Relaxed crystal structures

Li3RhH4 (Cmcm), relaxed in HSE06+D3:
{"group": "Cmcm", "cell": {"a": 3.616, "b": 8.649, "c": 8.517}, "sites": [["Li", "4c", 0, 0.0066, 0.25], ["Li", "8f", 0, 0.3389, 0.0688], ["Rh", "4c", 0, 0.6996, 0.25], ["H", "8f", 0, 0.1678, 0.6093], ["H", "8f", 0, 0.4419, 0.6207]]}

MgTi2O5 (Cmcm), relaxed in HSE06+D3:
{"group": "Cmcm", "cell": {"a": 3.696, "b": 9.631, "c": 9.909}, "sites": [["Mg", "4c", 0, 0.1957, 0.25], ["Ti", "8f", 0, 0.1329, 0.5669], ["O", "4c", 0, 0.783, 0.25], ["O", "8f", 0, 0.0464, 0.1131], ["O", "8f", 0, 0.3137, 0.0619]]}

Lu2TiO5 (Cmcm), relaxed in HSE06+D3:
{"group": "Cmcm", "cell": {"a": 3.972, "b": 10.714, "c": 10.237}, "sites": [["Lu", "8f", 0, 0.1424, 0.0694], ["Ti", "4c", 0, 0.828, 0.25], ["O", "4c", 0, 0.2751, 0.25], ["O", "8f", 0, 0.0503, 0.623], ["O", "8f", 0, 0.2914, 0.5916]]}

Zr3O3N2 (Cmcm), relaxed in HSE06+D3:
{"group": "Cmcm", "cell": {"a": 4.009, "b": 10.54, "c": 10.533}, "sites": [["Zr", "4c", 0, 0.1909, 0.25], ["Zr", "8f", 0, 0.1432, 0.5579], ["O", "4c", 0, 0.7536, 0.25], ["O", "8f", 0, 0.0436, 0.116], ["N", "8f", 0, 0.2991, 0.0789]]}

Zr3O3N2 (Cmcm), relaxed in HSE06+D3:
{"group": "Cmcm", "cell": {"a": 3.869, "b": 10.764, "c": 10.77}, "sites": [["Zr", "4c", 0, 0.1773, 0.25], ["Zr", "8f", 0, 0.1291, 0.5607], ["O", "4c", 0, 0.7569, 0.25], ["N", "8f", 0, 0.0492, 0.1128], ["O", "8f", 0, 0.304, 0.0761]]}

LiV2O5 (Cmcm), relaxed in HSE06+D3:
{"group": "Cmcm", "cell": {"a": 3.585, "b": 9.75, "c": 11.065}, "sites": [["Li", "4c", 0, 0.1028, 0.25], ["V", "8f", 0, 0.2026, 0.6005], ["O", "4c", 0, 0.7119, 0.25], ["O", "8f", 0, 0.0434, 0.6255], ["O", "8f", 0, 0.2418, 0.072]]}

Ti3O3N2 (Cmcm), relaxed in HSE06+D3:
{"group": "Cmcm", "cell": {"a": 3.778, "b": 9.635, "c": 9.713}, "sites": [["Ti", "4c", 0, 0.1992, 0.25], ["Ti", "8f", 0, 0.1434, 0.5532], ["O", "4c", 0, 0.7516, 0.25], ["O", "8f", 0, 0.0449, 0.1184], ["N", "8f", 0, 0.3076, 0.0771]]}

Ta3N5 (Cmcm), relaxed in HSE06+D3:
{"group": "Cmcm", "cell": {"a": 3.848, "b": 10.178, "c": 10.202}, "sites": [["Ta", "4c", 0, 0.1968, 0.25], ["Ta", "8f", 0, 0.1336, 0.56], ["N", "4c", 0, 0.7634, 0.25], ["N", "8f", 0, 0.0469, 0.1191], ["N", "8f", 0, 0.3078, 0.0738]]}

Hf3O3N2 (Cmcm), relaxed in HSE06+D3:
{"group": "Cmcm", "cell": {"a": 4.011, "b": 10.454, "c": 10.469}, "sites": [["Hf", "4c", 0, 0.1917, 0.25], ["Hf", "8f", 0, 0.1437, 0.5575], ["O", "4c", 0, 0.7526, 0.25], ["O", "8f", 0, 0.0436, 0.1162], ["N", "8f", 0, 0.3009, 0.0789]]}

Al2TiO5 (Cmcm), relaxed in HSE06+D3:
{"group": "Cmcm", "cell": {"a": 3.572, "b": 9.262, "c": 9.574}, "sites": [["Al", "8f", 0, 0.1403, 0.0558], ["Ti", "4c", 0, 0.815, 0.25], ["O", "4c", 0, 0.2359, 0.25], ["O", "8f", 0, 0.0448, 0.6175], ["O", "8f", 0, 0.3128, 0.5669]]}

Y2HfO5 (Cmcm), relaxed in HSE06+D3:
{"group": "Cmcm", "cell": {"a": 4.058, "b": 11.103, "c": 10.76}, "sites": [["Y", "8f", 0, 0.1392, 0.0661], ["Hf", "4c", 0, 0.8227, 0.25], ["O", "4c", 0, 0.2641, 0.25], ["O", "8f", 0, 0.0485, 0.6189], ["O", "8f", 0, 0.2913, 0.5872]]}

MgSn2O5 (Cmcm), relaxed in HSE06+D3:
{"group": "Cmcm", "cell": {"a": 3.904, "b": 10.246, "c": 10.131}, "sites": [["Mg", "4c", 0, 0.1878, 0.25], ["Sn", "8f", 0, 0.1353, 0.5669], ["O", "4c", 0, 0.7744, 0.25], ["O", "8f", 0, 0.0516, 0.1151], ["O", "8f", 0, 0.3063, 0.0642]]}
